Relaxed structures: Fd-3m Si(100) on Cmc21 Bi2GeO5(110)

6 cells of Si(100) on 2 of Bi2GeO5(110), with [001] along [001]; the film is strained by +1.9% and −1.4% in the plane and −0.1% along its normal. The learned potential PET-MAD placed the film on the substrate, for up to three pairs of terminations. DFT then relaxed up to 6 Å on each side of the interface, with the rest of the substrate held and the rest of the film rigid, and the same atoms of each slab alone.

The interface (Bi32Ge16H12O80Si102), relaxed in r2SCAN+rVV10:
242
Lattice="5.356 0 0 0 16.603 0 0 0 57.6" pbc="T T F"
Bi 4.975 4.072 6.506
Bi 4.975 12.374 6.506
O 3.476 5.552 6.88
O 3.476 13.853 6.88
O 3.787 2.497 7.089
O 3.787 10.798 7.089
O 0.701 3.326 8.117
O 0.701 11.627 8.117
Ge 2.99 6.582 8.193
O 3.189 8.277 8.187
Ge 2.99 14.884 8.193
O 3.189 16.578 8.187
Bi 5.094 1.25 8.31
Bi 5.094 9.552 8.31
O 1.252 6.256 8.498
O 1.252 14.557 8.498
Bi 2.475 3.513 9.582
O 3.907 5.916 9.591
Bi 2.475 11.814 9.582
O 3.907 14.217 9.591
Ge 0.277 6.038 9.99
Ge 0.277 14.339 9.99
O 4.147 1.88 10.108
O 4.147 10.181 10.108
O 1.452 1.786 10.305
O 1.452 10.088 10.305
O 0.794 4.546 10.683
O 0.794 12.848 10.683
O 0.457 7.396 11.04
O 0.457 15.698 11.04
Bi 2.665 0.076 11.174
Bi 2.665 8.377 11.174
Bi 5.35 2.529 11.851
O 3.13 3.69 11.885
Bi 5.35 10.83 11.851
O 3.13 11.991 11.885
O 4.139 0.833 12.744
O 4.139 9.135 12.744
O 1.461 0.799 12.842
O 1.461 9.1 12.842
O 3.13 6.559 12.889
O 3.13 14.861 12.889
Ge 2.844 4.867 13.123
Ge 2.844 13.168 13.123
Bi 0.017 7.514 13.531
Bi 0.017 15.815 13.531
O 1.132 4.69 13.628
O 1.132 12.992 13.628
O 3.81 4.366 14.556
O 3.81 12.667 14.556
Bi 2.695 1.542 14.653
Bi 2.695 9.843 14.653
Ge 0.166 4.189 15.061
Ge 0.166 12.49 15.061
O 0.452 2.497 15.294
O 4.139 8.257 15.342
O 0.452 10.798 15.294
O 4.139 16.558 15.342
O 1.461 8.222 15.44
O 1.461 16.524 15.44
O 0.452 5.366 16.299
O 0.452 13.668 16.299
Bi 2.695 6.513 16.392
Bi 2.695 14.814 16.392
Bi 0.017 0.732 16.968
Bi 0.017 9.034 16.968
O 3.13 1.878 17.061
O 3.13 10.18 17.061
O 4.139 7.324 17.92
O 4.139 15.625 17.92
O 1.461 7.289 18.018
O 1.461 15.591 18.018
O 3.13 4.748 18.065
O 3.13 13.049 18.065
Ge 2.844 3.056 18.299
Ge 2.844 11.357 18.299
Bi 0.017 5.703 18.707
Bi 0.017 14.004 18.707
O 1.132 2.879 18.804
O 1.132 11.181 18.804
O 3.81 2.554 19.732
O 3.81 10.856 19.732
Bi 2.695 8.032 19.829
Bi 2.695 16.334 19.829
Ge 0.166 2.378 20.237
Ge 0.166 10.679 20.237
O 0.452 0.685 20.47
O 4.139 6.446 20.517
O 0.452 8.987 20.47
O 4.139 14.747 20.517
O 1.461 6.411 20.616
O 1.461 14.713 20.616
O 0.505 11.975 21.329
Bi 2.768 12.998 21.421
O 0.431 3.473 21.554
Bi 2.56 4.737 21.63
Bi 0.059 15.526 22.112
Bi 5.324 7.17 22.235
O 3.027 16.497 22.35
O 3.182 8.227 22.39
O 3.384 11.149 22.664
O 4.166 13.781 23.043
O 4.091 5.486 23.083
O 1.51 13.768 23.126
O 3.278 2.618 23.395
O 1.425 5.372 23.36
Ge 2.97 9.644 23.36
Ge 2.939 0.961 23.698
Bi 0.21 12.086 23.694
O 1.269 9.647 23.858
Bi 5.09 3.916 24.035
O 1.273 0.717 24.381
O 3.998 9.639 24.843
Bi 2.921 14.146 24.844
O 4.025 0.158 24.946
O 0.259 7.32 24.942
Bi 2.475 6.364 25.245
Ge 0.264 8.992 25.182
O 2.195 12.177 25.227
O 4.75 13.02 25.53
Ge 0.225 0.323 25.739
O 3.589 4.504 25.654
Bi 2.308 2.952 26.474
O 0.924 15.511 26.519
O 0.949 5.509 26.56
O 0.799 9.902 26.595
Bi 3.62 11.594 26.679
O 5.314 1.305 27.179
Si 1.191 4.77 28.005
Si 3.141 7.932 27.985
Si 4.003 1.878 28.092
Si 1.358 9.599 28.166
Si 1.329 15.293 28.153
Si 3.001 13.574 28.352
Si 2.416 0.513 29.309
Si 5.052 3.499 29.374
Si 2.31 6.241 29.427
Si 4.852 8.813 29.397
Si 2.119 11.607 29.436
Si 4.899 14.406 29.457
Si 1.026 1.991 30.657
Si 3.597 10.287 30.748
Si 3.616 4.779 30.752
Si 0.837 7.456 30.794
Si 0.808 12.965 30.819
Si 3.65 15.827 30.831
Si 4.997 0.649 32.108
Si 2.288 3.363 32.098
Si 2.229 8.878 32.089
Si 2.239 14.398 32.106
Si 4.92 6.1 32.171
Si 4.875 11.62 32.185
Si 3.592 1.97 33.484
Si 0.914 4.737 33.484
Si 3.592 7.504 33.484
Si 0.914 10.271 33.484
Si 3.592 13.038 33.484
Si 0.914 15.806 33.484
Si 2.253 0.586 34.84
Si 4.931 3.353 34.84
Si 2.253 6.121 34.84
Si 4.931 8.888 34.84
Si 2.253 11.655 34.84
Si 4.931 14.422 34.84
Si 0.914 1.97 36.195
Si 3.592 4.737 36.195
Si 0.914 7.504 36.195
Si 3.592 10.271 36.195
Si 0.914 13.038 36.195
Si 3.592 15.806 36.195
Si 4.931 0.586 37.551
Si 2.253 3.353 37.551
Si 4.931 6.121 37.551
Si 2.253 8.888 37.551
Si 4.931 11.655 37.551
Si 2.253 14.422 37.551
Si 3.592 1.97 38.907
Si 0.914 4.737 38.907
Si 3.592 7.504 38.907
Si 0.914 10.271 38.907
Si 3.592 13.038 38.907
Si 0.914 15.806 38.907
Si 2.253 0.586 40.263
Si 4.931 3.353 40.263
Si 2.253 6.121 40.263
Si 4.931 8.888 40.263
Si 2.253 11.655 40.263
Si 4.931 14.422 40.263
Si 0.914 1.97 41.619
Si 3.592 4.737 41.619
Si 0.914 7.504 41.619
Si 3.592 10.271 41.619
Si 0.914 13.038 41.619
Si 3.592 15.806 41.619
Si 4.931 0.586 42.974
Si 2.253 3.353 42.974
Si 4.931 6.121 42.974
Si 2.253 8.888 42.974
Si 4.931 11.655 42.974
Si 2.253 14.422 42.974
Si 3.592 1.97 44.33
Si 0.914 4.737 44.33
Si 3.592 7.504 44.33
Si 0.914 10.271 44.33
Si 3.592 13.038 44.33
Si 0.914 15.806 44.33
Si 2.255 0.584 45.681
Si 4.933 3.351 45.681
Si 2.255 6.119 45.681
Si 4.933 8.886 45.681
Si 2.255 11.653 45.681
Si 4.933 14.42 45.681
Si 0.93 1.982 47.035
Si 3.608 4.75 47.035
Si 0.93 7.517 47.035
Si 3.608 10.284 47.035
Si 0.93 13.051 47.035
Si 3.608 15.818 47.035
Si 4.948 0.604 48.389
Si 2.27 3.371 48.389
Si 4.948 6.139 48.389
Si 2.27 8.906 48.389
Si 4.948 11.673 48.389
Si 2.27 14.44 48.389
Si 3.379 1.765 49.679
Si 0.701 4.532 49.679
Si 3.379 7.299 49.679
Si 0.701 10.066 49.679
Si 3.379 12.834 49.679
Si 0.701 15.601 49.679
H 2.314 0.758 49.916
H 4.992 3.525 49.916
H 2.314 6.292 49.916
H 4.992 9.059 49.916
H 2.314 11.827 49.916
H 4.992 14.594 49.916
H 3.81 2.149 51.047
H 1.132 4.916 51.047
H 3.81 7.683 51.047
H 1.132 10.45 51.047
H 3.81 13.217 51.047
H 1.132 15.985 51.047

The strained slab of Fd-3m Si(100) alone (H12Si102), relaxed in r2SCAN+rVV10:
114
Lattice="5.356 0 0 0 16.603 0 0 0 35.84" pbc="T T F"
Si 1.361 4.263 6.209
Si 1.361 9.798 6.208
Si 1.361 15.332 6.208
Si 2.905 2.658 6.872
Si 2.904 8.192 6.873
Si 2.904 13.727 6.873
Si 2.223 0.508 7.562
Si 5.008 3.404 7.613
Si 2.223 6.042 7.562
Si 5.008 8.938 7.613
Si 2.223 11.576 7.563
Si 5.008 14.473 7.613
Si 0.894 1.926 8.979
Si 3.688 4.833 8.986
Si 0.893 7.46 8.979
Si 3.688 10.368 8.986
Si 0.893 12.995 8.979
Si 3.688 15.903 8.986
Si 2.301 3.372 10.29
Si 2.3 8.906 10.29
Si 2.301 14.441 10.29
Si 4.981 0.601 10.419
Si 4.981 6.135 10.419
Si 4.981 11.669 10.419
Si 3.635 1.981 11.712
Si 0.957 4.748 11.712
Si 3.635 7.516 11.712
Si 0.957 10.283 11.712
Si 3.635 13.05 11.712
Si 0.957 15.817 11.712
Si 2.296 0.598 13.068
Si 4.974 3.365 13.068
Si 2.296 6.132 13.068
Si 4.974 8.899 13.068
Si 2.296 11.666 13.068
Si 4.974 14.434 13.068
Si 0.957 1.981 14.424
Si 3.635 4.748 14.424
Si 0.957 7.516 14.424
Si 3.635 10.283 14.424
Si 0.957 13.05 14.424
Si 3.635 15.817 14.424
Si 4.974 0.598 15.78
Si 2.296 3.365 15.78
Si 4.974 6.132 15.78
Si 2.296 8.899 15.78
Si 4.974 11.666 15.78
Si 2.296 14.434 15.78
Si 3.635 1.981 17.136
Si 0.957 4.748 17.136
Si 3.635 7.516 17.136
Si 0.957 10.283 17.136
Si 3.635 13.05 17.136
Si 0.957 15.817 17.136
Si 2.296 0.598 18.492
Si 4.974 3.365 18.492
Si 2.296 6.132 18.492
Si 4.974 8.899 18.492
Si 2.296 11.666 18.492
Si 4.974 14.434 18.492
Si 0.957 1.981 19.847
Si 3.635 4.748 19.847
Si 0.957 7.516 19.847
Si 3.635 10.283 19.847
Si 0.957 13.05 19.847
Si 3.635 15.817 19.847
Si 4.974 0.598 21.203
Si 2.296 3.365 21.203
Si 4.974 6.132 21.203
Si 2.296 8.899 21.203
Si 4.974 11.666 21.203
Si 2.296 14.434 21.203
Si 3.635 1.981 22.559
Si 0.957 4.748 22.559
Si 3.635 7.516 22.559
Si 0.957 10.283 22.559
Si 3.635 13.05 22.559
Si 0.957 15.817 22.559
Si 2.297 0.596 23.91
Si 4.975 3.363 23.91
Si 2.297 6.13 23.91
Si 4.975 8.897 23.91
Si 2.297 11.664 23.91
Si 4.975 14.432 23.91
Si 0.972 1.994 25.264
Si 3.65 4.761 25.264
Si 0.972 7.528 25.264
Si 3.65 10.295 25.264
Si 0.972 13.062 25.264
Si 3.65 15.83 25.264
Si 4.99 0.616 26.618
Si 2.312 3.383 26.618
Si 4.99 6.15 26.618
Si 2.312 8.917 26.618
Si 4.99 11.684 26.618
Si 2.312 14.452 26.618
Si 3.421 1.776 27.907
Si 0.743 4.544 27.907
Si 3.421 7.311 27.907
Si 0.743 10.078 27.907
Si 3.421 12.845 27.907
Si 0.743 15.612 27.907
H 2.356 0.77 28.145
H 5.034 3.537 28.145
H 2.356 6.304 28.145
H 5.034 9.071 28.145
H 2.356 11.838 28.145
H 5.034 14.605 28.145
H 3.852 2.16 29.276
H 1.174 4.927 29.276
H 3.852 7.695 29.276
H 1.174 10.462 29.276
H 3.852 13.229 29.276
H 1.174 15.996 29.276
